Relaxed crystal structures

Mg8Hg3MoTe12 (P1), relaxed in r2SCAN+rVV10:
{"group": "P1", "cell": {"a": 7.812, "b": 10.288, "c": 10.318, "alpha": 84.78, "beta": 81.03, "gamma": 80.95}, "sites": [["Mo", "1a", 0.0061, 0.4167, 0.5859], ["Hg", "1a", 0.7541, 0.8275, 0.6585], ["Hg", "1a", 0.5072, 0.9136, 0.0815], ["Hg", "1a", 0.2381, 0.3331, 0.1723], ["Mg", "1a", 0.0049, 0.0779, 0.9201], ["Mg", "1a", 0.7318, 0.1676, 0.333], ["Mg", "1a", 0.5011, 0.5843, 0.4191], ["Mg", "1a", 0.2506, 0.6695, 0.8358], ["Mg", "1a", 0.753, 0.4947, -0.001], ["Mg", "1a", 0.5056, 0.2518, 0.7518], ["Mg", "1a", 0.2418, 0.0063, 0.5023], ["Mg", "1a", 0.0115, 0.7536, 0.2456], ["Te", "1a", 0.3149, 0.146, 0.9779], ["Te", "1a", 0.037, 0.2325, 0.4024], ["Te", "1a", 0.8279, 0.6384, 0.466], ["Te", "1a", 0.5667, 0.723, 0.8935], ["Te", "1a", 0.0573, 0.5675, 0.0603], ["Te", "1a", 0.824, 0.3042, 0.8129], ["Te", "1a", 0.5541, 0.0649, 0.5643], ["Te", "1a", 0.3151, 0.8156, 0.3181], ["Te", "1a", 0.316, 0.4836, 0.6508], ["Te", "1a", 0.0648, 0.8956, 0.7296], ["Te", "1a", 0.819, 0.9803, 0.1485], ["Te", "1a", 0.558, 0.3999, 0.2291]]}

Mg8Hg3TcTe12 (P1), relaxed in r2SCAN+rVV10:
{"group": "P1", "cell": {"a": 7.909, "b": 10.214, "c": 10.215, "alpha": 84.19, "beta": 82.72, "gamma": 82.75}, "sites": [["Tc", "1a", 0.0025, 0.4154, 0.5847], ["Hg", "1a", 0.7519, 0.8348, 0.6658], ["Hg", "1a", 0.5032, 0.915, 0.0846], ["Hg", "1a", 0.2543, 0.3338, 0.1648], ["Mg", "1a", -0.0002, 0.0826, 0.9174], ["Mg", "1a", 0.7522, 0.1679, 0.3328], ["Mg", "1a", 0.5009, 0.5831, 0.4186], ["Mg", "1a", 0.2498, 0.667, 0.8324], ["Mg", "1a", 0.7543, 0.4995, 0.0005], ["Mg", "1a", 0.5045, 0.2514, 0.75], ["Mg", "1a", 0.2533, 0.0014, 0.5001], ["Mg", "1a", 0.0033, 0.75, 0.2514], ["Te", "1a", 0.314, 0.1453, 0.975], ["Te", "1a", 0.0635, 0.2293, 0.3985], ["Te", "1a", 0.8165, 0.6422, 0.4778], ["Te", "1a", 0.5633, 0.7246, 0.8959], ["Te", "1a", 0.0627, 0.5674, 0.0617], ["Te", "1a", 0.8155, 0.3124, 0.8145], ["Te", "1a", 0.5628, 0.068, 0.5608], ["Te", "1a", 0.3125, 0.8112, 0.3181], ["Te", "1a", 0.3149, 0.4791, 0.6472], ["Te", "1a", 0.0693, 0.898, 0.7299], ["Te", "1a", 0.8197, 0.98, 0.1485], ["Te", "1a", 0.5698, 0.3983, 0.2308]]}

Mg8Hg3TcTe12 (P1), relaxed in r2SCANh:
{"group": "P1", "cell": {"a": 7.902, "b": 10.27, "c": 10.295, "alpha": 83.93, "beta": 82.02, "gamma": 82.46}, "sites": [["Tc", "1a", 0.0039, 0.4158, 0.585], ["Hg", "1a", 0.7518, 0.8353, 0.6645], ["Hg", "1a", 0.5032, 0.9164, 0.0845], ["Hg", "1a", 0.2531, 0.3352, 0.1645], ["Mg", "1a", 0.0006, 0.0826, 0.9175], ["Mg", "1a", 0.7529, 0.1676, 0.3325], ["Mg", "1a", 0.5015, 0.5834, 0.4176], ["Mg", "1a", 0.2524, 0.6677, 0.8324], ["Mg", "1a", 0.7537, 0.4994, 0.0008], ["Mg", "1a", 0.505, 0.2508, 0.7498], ["Mg", "1a", 0.2528, 0.001, 0.5], ["Mg", "1a", 0.0038, 0.75, 0.2505], ["Te", "1a", 0.3141, 0.1464, 0.9761], ["Te", "1a", 0.0638, 0.2291, 0.3986], ["Te", "1a", 0.8162, 0.6432, 0.4773], ["Te", "1a", 0.5651, 0.7261, 0.8968], ["Te", "1a", 0.0623, 0.5675, 0.061], ["Te", "1a", 0.8143, 0.3122, 0.8159], ["Te", "1a", 0.5622, 0.0678, 0.5608], ["Te", "1a", 0.3122, 0.8116, 0.3181], ["Te", "1a", 0.3171, 0.4797, 0.6481], ["Te", "1a", 0.0689, 0.8977, 0.7304], ["Te", "1a", 0.8199, 0.98, 0.1487], ["Te", "1a", 0.569, 0.3977, 0.2313]]}

CuMg8Hg2MoTe12 (P1), relaxed in r2SCAN+rVV10:
{"group": "P1", "cell": {"a": 7.919, "b": 9.953, "c": 10.15, "alpha": 84.64, "beta": 81.29, "gamma": 83.61}, "sites": [["Mo", "1a", 0.0076, 0.4324, 0.5755], ["Hg", "1a", 0.7575, 0.829, 0.6674], ["Hg", "1a", 0.4954, 0.9281, 0.0802], ["Cu", "1a", 0.2495, 0.3419, 0.1708], ["Mg", "1a", 0.017, 0.0855, 0.9179], ["Mg", "1a", 0.7544, 0.1829, 0.3306], ["Mg", "1a", 0.4797, 0.5793, 0.4047], ["Mg", "1a", 0.2485, 0.6627, 0.8375], ["Mg", "1a", 0.761, 0.5027, 0.0065], ["Mg", "1a", 0.5151, 0.2422, 0.7598], ["Mg", "1a", 0.2544, 0.015, 0.4995], ["Mg", "1a", -0.0003, 0.7513, 0.2425], ["Te", "1a", 0.3096, 0.1655, 0.9936], ["Te", "1a", 0.0713, 0.2493, 0.391], ["Te", "1a", 0.7958, 0.6337, 0.4695], ["Te", "1a", 0.5622, 0.7219, 0.8986], ["Te", "1a", 0.0739, 0.5511, 0.0684], ["Te", "1a", 0.8345, 0.3178, 0.8015], ["Te", "1a", 0.572, 0.0643, 0.5606], ["Te", "1a", 0.3005, 0.8174, 0.3187], ["Te", "1a", 0.3175, 0.4638, 0.6495], ["Te", "1a", 0.0742, 0.8951, 0.7285], ["Te", "1a", 0.8174, 0.9852, 0.1468], ["Te", "1a", 0.5485, 0.3912, 0.2194]]}

Mg8Hg2AlMoTe12 (P1), relaxed in r2SCAN+rVV10:
{"group": "P1", "cell": {"a": 7.863, "b": 10.139, "c": 10.216, "alpha": 84.08, "beta": 82.86, "gamma": 82.8}, "sites": [["Mo", "1a", 0.0059, 0.3916, 0.578], ["Hg", "1a", 0.7563, 0.8315, 0.6513], ["Hg", "1a", 0.5022, 0.9113, 0.0908], ["Al", "1a", 0.252, 0.3313, 0.1587], ["Mg", "1a", -0.0012, 0.0849, 0.9183], ["Mg", "1a", 0.7467, 0.1663, 0.3261], ["Mg", "1a", 0.4948, 0.5816, 0.4254], ["Mg", "1a", 0.2551, 0.6669, 0.8304], ["Mg", "1a", 0.7487, 0.5001, -0.0002], ["Mg", "1a", 0.5084, 0.2598, 0.7493], ["Mg", "1a", 0.2547, 0.0075, 0.501], ["Mg", "1a", 0.0023, 0.7433, 0.2591], ["Te", "1a", 0.3151, 0.1547, 0.9814], ["Te", "1a", 0.0724, 0.2279, 0.3688], ["Te", "1a", 0.8164, 0.6307, 0.478], ["Te", "1a", 0.5673, 0.7311, 0.894], ["Te", "1a", 0.0719, 0.5541, 0.0668], ["Te", "1a", 0.8156, 0.3129, 0.8207], ["Te", "1a", 0.5658, 0.0744, 0.5607], ["Te", "1a", 0.3099, 0.8118, 0.3224], ["Te", "1a", 0.3096, 0.4799, 0.6498], ["Te", "1a", 0.0703, 0.9004, 0.7302], ["Te", "1a", 0.8235, 0.9735, 0.1479], ["Te", "1a", 0.5444, 0.3966, 0.2264]]}

Mg8Hg3NbTe12 (P1), relaxed in r2SCAN+rVV10:
{"group": "P1", "cell": {"a": 7.916, "b": 10.188, "c": 10.231, "alpha": 84.53, "beta": 83.61, "gamma": 82.39}, "sites": [["Nb", "1a", -0.0155, 0.4037, 0.6112], ["Hg", "1a", 0.7551, 0.8277, 0.6624], ["Hg", "1a", 0.5036, 0.9159, 0.0827], ["Hg", "1a", 0.251, 0.3307, 0.1692], ["Mg", "1a", -0.006, 0.0735, 0.9248], ["Mg", "1a", 0.7535, 0.1697, 0.3376], ["Mg", "1a", 0.5059, 0.5853, 0.4198], ["Mg", "1a", 0.2503, 0.6656, 0.8298], ["Mg", "1a", 0.7504, 0.5033, 0.0101], ["Mg", "1a", 0.4879, 0.2495, 0.7493], ["Mg", "1a", 0.2522, 0.0041, 0.501], ["Mg", "1a", 0.0104, 0.7459, 0.2527], ["Te", "1a", 0.3061, 0.1443, 0.975], ["Te", "1a", 0.0631, 0.2386, 0.4047], ["Te", "1a", 0.8299, 0.6331, 0.4769], ["Te", "1a", 0.564, 0.725, 0.8932], ["Te", "1a", 0.0658, 0.5682, 0.0583], ["Te", "1a", 0.791, 0.3036, 0.836], ["Te", "1a", 0.565, 0.0655, 0.561], ["Te", "1a", 0.3172, 0.8145, 0.3172], ["Te", "1a", 0.3082, 0.4808, 0.6387], ["Te", "1a", 0.0696, 0.8989, 0.7283], ["Te", "1a", 0.8185, 0.9769, 0.156], ["Te", "1a", 0.5679, 0.3991, 0.2342]]}

Mg8Hg3MoSbTe11 (P1), relaxed in r2SCAN+rVV10:
{"group": "P1", "cell": {"a": 7.864, "b": 10.314, "c": 10.205, "alpha": 83.14, "beta": 81.08, "gamma": 81.2}, "sites": [["Mo", "1a", 0.0264, 0.4113, 0.5707], ["Hg", "1a", 0.7498, 0.8325, 0.6698], ["Hg", "1a", 0.5104, 0.9196, 0.0833], ["Hg", "1a", 0.2503, 0.3339, 0.1665], ["Mg", "1a", 0.0049, 0.0924, 0.9064], ["Mg", "1a", 0.7377, 0.1622, 0.3277], ["Mg", "1a", 0.5084, 0.5766, 0.4192], ["Mg", "1a", 0.2507, 0.6698, 0.8407], ["Mg", "1a", 0.7629, 0.4937, -0.0107], ["Mg", "1a", 0.5178, 0.25, 0.7454], ["Mg", "1a", 0.2463, -0.0027, 0.5008], ["Mg", "1a", 0.0119, 0.7502, 0.253], ["Te", "1a", 0.3168, 0.1487, 0.9756], ["Te", "1a", 0.0428, 0.2244, 0.3988], ["Te", "1a", 0.8254, 0.6328, 0.4844], ["Te", "1a", 0.5608, 0.7252, 0.9028], ["Te", "1a", 0.0554, 0.5685, 0.0677], ["Sb", "1a", 0.8286, 0.3228, 0.7901], ["Te", "1a", 0.5523, 0.063, 0.561], ["Te", "1a", 0.3195, 0.8088, 0.3201], ["Te", "1a", 0.3093, 0.4846, 0.6549], ["Te", "1a", 0.064, 0.895, 0.7329], ["Te", "1a", 0.8277, 0.9792, 0.1433], ["Te", "1a", 0.5662, 0.3982, 0.227]]}

Mg8Hg3ReTe12 (P1), relaxed in r2SCAN+rVV10:
{"group": "P1", "cell": {"a": 7.896, "b": 10.2, "c": 10.2, "alpha": 84.16, "beta": 82.78, "gamma": 82.83}, "sites": [["Re", "1a", 0.0004, 0.4129, 0.5842], ["Hg", "1a", 0.7518, 0.8336, 0.6643], ["Hg", "1a", 0.5043, 0.9139, 0.0844], ["Hg", "1a", 0.2538, 0.3333, 0.1649], ["Mg", "1a", 0.0001, 0.083, 0.917], ["Mg", "1a", 0.7519, 0.1689, 0.3328], ["Mg", "1a", 0.4998, 0.5816, 0.4196], ["Mg", "1a", 0.2478, 0.6664, 0.832], ["Mg", "1a", 0.7547, 0.5003, -0.0004], ["Mg", "1a", 0.5036, 0.252, 0.7491], ["Mg", "1a", 0.2533, 0.002, 0.5012], ["Mg", "1a", 0.0041, 0.7491, 0.2531], ["Te", "1a", 0.315, 0.1449, 0.975], ["Te", "1a", 0.0632, 0.2311, 0.4004], ["Te", "1a", 0.8182, 0.6376, 0.48], ["Te", "1a", 0.5621, 0.7243, 0.895], ["Te", "1a", 0.0625, 0.5676, 0.0624], ["Te", "1a", 0.8167, 0.3137, 0.8122], ["Te", "1a", 0.5635, 0.0682, 0.5606], ["Te", "1a", 0.3136, 0.8114, 0.3193], ["Te", "1a", 0.3084, 0.4778, 0.6466], ["Te", "1a", 0.0685, 0.898, 0.73], ["Te", "1a", 0.8208, 0.9798, 0.1493], ["Te", "1a", 0.57, 0.3988, 0.23]]}
